Relaxed structures from a DFT study of Re at the Σ5 (310)[001] symmetric tilt grain boundary in bcc Mo

They can include metastable forms and reference structures, such as a clean host or a free molecule. Learned potentials proposed many of the starting structures, and made any amorphous part.

A slab (Mo129Re), relaxed in r2SCAN with the first 15 atoms held:
130
Lattice="7.8769 4.9818 0 -7.8769 4.9818 0 0 0 37.72" pbc="T T F"
Mo -1.161 1.522 17.173
Mo 1.989 1.522 17.173
Mo -2.737 6.504 17.173
Mo 0.414 6.504 17.173
Mo 3.565 6.504 17.173
Mo -4.721 4.457 18.357
Mo -1.57 4.457 18.357
Mo 1.581 4.457 18.357
Mo 4.732 4.457 18.357
Mo 0.005 9.439 18.357
Mo -1.973 1.498 19.564
Mo 1.178 1.498 19.564
Mo -3.548 6.48 19.564
Mo -0.397 6.48 19.564
Mo 2.754 6.48 19.564
Mo -2.825 3.408 6.493
Mo 0.325 3.408 6.493
Mo 3.476 3.408 6.493
Mo -1.25 8.39 6.493
Mo 1.901 8.39 6.493
Mo -1.253 1.572 7.282
Mo 1.898 1.572 7.282
Mo -2.829 6.553 7.282
Mo 0.322 6.553 7.282
Mo 3.473 6.553 7.282
Mo -4.405 4.506 8.246
Mo -1.254 4.506 8.246
Mo 1.897 4.506 8.246
Mo 5.047 4.506 8.246
Mo 0.321 9.488 8.246
Mo -2.827 2.499 9.289
Mo 0.324 2.499 9.289
Mo 3.475 2.499 9.289
Mo -1.251 7.481 9.289
Mo 1.9 7.481 9.289
Mo -5.978 5.487 10.256
Mo -2.828 5.487 10.256
Mo 0.323 5.487 10.256
Mo 3.474 5.487 10.256
Mo 6.625 5.487 10.256
Mo -4.401 3.505 11.27
Mo -1.25 3.505 11.27
Mo 1.901 3.506 11.27
Mo 5.052 3.505 11.27
Mo 0.326 8.487 11.27
Mo 0.319 1.516 12.264
Mo -4.407 6.497 12.264
Mo -1.256 6.497 12.264
Mo 1.895 6.497 12.265
Mo 5.045 6.497 12.265
Mo -5.982 4.506 13.257
Mo -2.832 4.506 13.257
Mo 0.319 4.506 13.257
Mo 3.47 4.506 13.257
Mo 6.621 4.506 13.257
Mo -1.253 2.52 14.249
Mo 1.898 2.52 14.249
Mo -2.829 7.502 14.249
Mo 0.322 7.502 14.249
Mo 3.473 7.502 14.249
Mo 0.327 0.511 15.247
Mo -4.399 5.493 15.247
Mo -1.248 5.493 15.247
Mo 1.903 5.493 15.247
Mo 5.053 5.493 15.247
Mo -2.841 3.52 16.249
Mo 0.31 3.52 16.249
Mo 3.461 3.52 16.249
Mo -1.266 8.502 16.249
Mo 1.885 8.502 16.249
Mo -3.455 3.494 20.467
Mo -0.304 3.494 20.467
Mo 2.847 3.494 20.467
Mo -1.88 8.476 20.468
Mo 1.271 8.475 20.467
Mo -0.318 0.482 21.474
Mo -5.044 5.463 21.476
Mo -1.893 5.463 21.474
Mo 1.258 5.463 21.475
Mo 4.409 5.463 21.474
Mo -1.886 2.495 22.486
Mo 1.264 2.494 22.485
Mo -3.462 7.477 22.485
Mo -0.311 7.478 22.485
Mo 2.84 7.476 22.485
Mo -6.607 4.479 23.46
Mo -3.456 4.481 23.462
Mo -0.306 4.481 23.461
Mo 2.844 4.48 23.46
Mo 5.996 4.481 23.462
Mo -0.306 1.49 24.459
Mo -5.033 6.472 24.461
Mo -1.882 6.472 24.459
Mo 1.27 6.472 24.461
Mo 4.42 6.472 24.459
Mo -5.04 3.487 25.46
Mo -1.889 3.488 25.465
Mo 1.263 3.487 25.46
Mo 4.413 3.488 25.463
Mo -0.313 8.47 25.463
Mo -6.61 5.474 26.449
Mo 2.835 5.474 26.449
Mo -3.462 5.471 26.454
Mo -0.312 5.471 26.454
Mo 5.989 5.476 26.454
Mo -3.457 2.472 27.466
Mo -0.308 2.472 27.465
Mo 2.844 2.473 27.464
Mo -1.883 7.451 27.454
Mo 1.269 7.455 27.464
Mo -5.039 4.463 28.429
Mo -1.881 4.466 28.436
Mo 1.276 4.463 28.429
Mo 4.42 4.469 28.429
Mo -0.307 9.451 28.429
Mo -1.882 1.505 29.49
Mo 1.269 1.494 29.479
Mo -3.456 6.474 29.478
Mo -0.307 6.473 29.478
Mo 2.844 6.475 29.478
Mo -3.461 3.545 30.437
Mo -0.314 3.546 30.437
Mo 2.853 3.535 30.443
Re -1.887 8.528 30.37
Mo 1.251 8.517 30.444
Mo -0.312 0.367 31.233
Mo -5.044 5.369 31.227
Mo -1.882 5.449 31.218
Mo 1.281 5.37 31.227
Mo 4.426 5.351 31.233

A slab (Mo129Re), relaxed in r2SCAN with the first 15 atoms held:
130
Lattice="7.8769 4.9818 0 -7.8769 4.9818 0 0 0 37.72" pbc="T T F"
Mo -1.161 1.522 17.173
Mo 1.989 1.522 17.173
Mo -2.737 6.504 17.173
Mo 0.414 6.504 17.173
Mo 3.565 6.504 17.173
Mo -4.721 4.457 18.357
Mo -1.57 4.457 18.357
Mo 1.581 4.457 18.357
Mo 4.732 4.457 18.357
Mo 0.005 9.439 18.357
Mo -1.973 1.498 19.564
Mo 1.178 1.498 19.564
Mo -3.548 6.48 19.564
Mo -0.397 6.48 19.564
Mo 2.754 6.48 19.564
Mo -2.87 3.402 6.493
Mo 0.315 3.412 6.494
Mo 3.489 3.41 6.494
Mo -1.205 8.383 6.492
Re 1.901 8.383 6.583
Mo -1.261 1.571 7.282
Mo 1.899 1.553 7.271
Mo 0.323 6.531 7.272
Mo 3.474 6.531 7.273
Mo -2.819 6.553 7.281
Mo -1.255 4.498 8.243
Mo 1.897 4.492 8.247
Mo 5.05 4.498 8.243
Mo -4.395 4.518 8.255
Mo 0.313 9.499 8.255
Mo -2.828 2.496 9.292
Mo 0.325 2.497 9.288
Mo 3.476 2.497 9.288
Mo -1.249 7.478 9.292
Mo 1.901 7.473 9.292
Mo -5.978 5.49 10.259
Mo -2.824 5.487 10.258
Mo 0.324 5.485 10.251
Mo 3.475 5.485 10.252
Mo 6.623 5.487 10.259
Mo -4.4 3.505 11.269
Mo -1.25 3.505 11.271
Mo 1.902 3.503 11.27
Mo 5.053 3.505 11.272
Mo 0.327 8.487 11.269
Mo 0.32 1.514 12.265
Mo -4.406 6.496 12.265
Mo -1.256 6.496 12.266
Mo 1.895 6.496 12.265
Mo 5.047 6.496 12.265
Mo -5.981 4.505 13.257
Mo -2.83 4.505 13.259
Mo 0.32 4.505 13.256
Mo 3.47 4.505 13.257
Mo 6.621 4.505 13.259
Mo -1.253 2.519 14.249
Mo 1.898 2.519 14.25
Mo -2.828 7.501 14.249
Mo 0.323 7.5 14.249
Mo 3.473 7.5 14.248
Mo 0.328 0.51 15.247
Mo -4.399 5.492 15.248
Mo -1.248 5.492 15.248
Mo 1.903 5.492 15.247
Mo 5.054 5.492 15.248
Mo -2.841 3.519 16.249
Mo 0.31 3.52 16.249
Mo 3.461 3.519 16.249
Mo -1.265 8.501 16.25
Mo 1.886 8.501 16.249
Mo -3.456 3.493 20.467
Mo -0.305 3.493 20.467
Mo 2.846 3.493 20.467
Mo -1.88 8.475 20.467
Mo 1.27 8.475 20.467
Mo -0.319 0.481 21.474
Mo -5.045 5.462 21.474
Mo -1.894 5.463 21.474
Mo 1.256 5.462 21.474
Mo 4.407 5.462 21.474
Mo -1.888 2.494 22.485
Mo 1.263 2.494 22.485
Mo -3.463 7.476 22.485
Mo -0.312 7.476 22.485
Mo 2.838 7.476 22.485
Mo -6.61 4.479 23.461
Mo -3.459 4.479 23.461
Mo -0.308 4.479 23.461
Mo 2.843 4.479 23.461
Mo 5.994 4.479 23.461
Mo -0.309 1.489 24.459
Mo -5.035 6.471 24.459
Mo -1.884 6.471 24.459
Mo 1.267 6.471 24.459
Mo 4.418 6.471 24.459
Mo -5.042 3.487 25.462
Mo -1.891 3.487 25.462
Mo 1.26 3.487 25.462
Mo 4.411 3.487 25.462
Mo -0.316 8.469 25.462
Mo -6.616 5.473 26.452
Mo -3.466 5.473 26.452
Mo -0.315 5.473 26.452
Mo 2.836 5.473 26.452
Mo 5.987 5.473 26.452
Mo -3.461 2.473 27.462
Mo -0.31 2.473 27.462
Mo 2.841 2.473 27.462
Mo -1.885 7.455 27.462
Mo 1.266 7.455 27.462
Mo -5.036 4.468 28.43
Mo -1.885 4.468 28.43
Mo 1.266 4.468 28.43
Mo 4.417 4.468 28.43
Mo -0.31 9.45 28.43
Mo -1.885 1.493 29.476
Mo 1.265 1.493 29.476
Mo -3.461 6.475 29.476
Mo -0.31 6.475 29.476
Mo 2.841 6.475 29.476
Mo -3.466 3.541 30.438
Mo -0.315 3.541 30.438
Mo 2.836 3.541 30.438
Mo -1.89 8.523 30.438
Mo 1.261 8.523 30.438
Mo -0.31 0.396 31.228
Mo -5.036 5.378 31.228
Mo -1.886 5.378 31.228
Mo 1.265 5.378 31.228
Mo 4.416 5.378 31.228
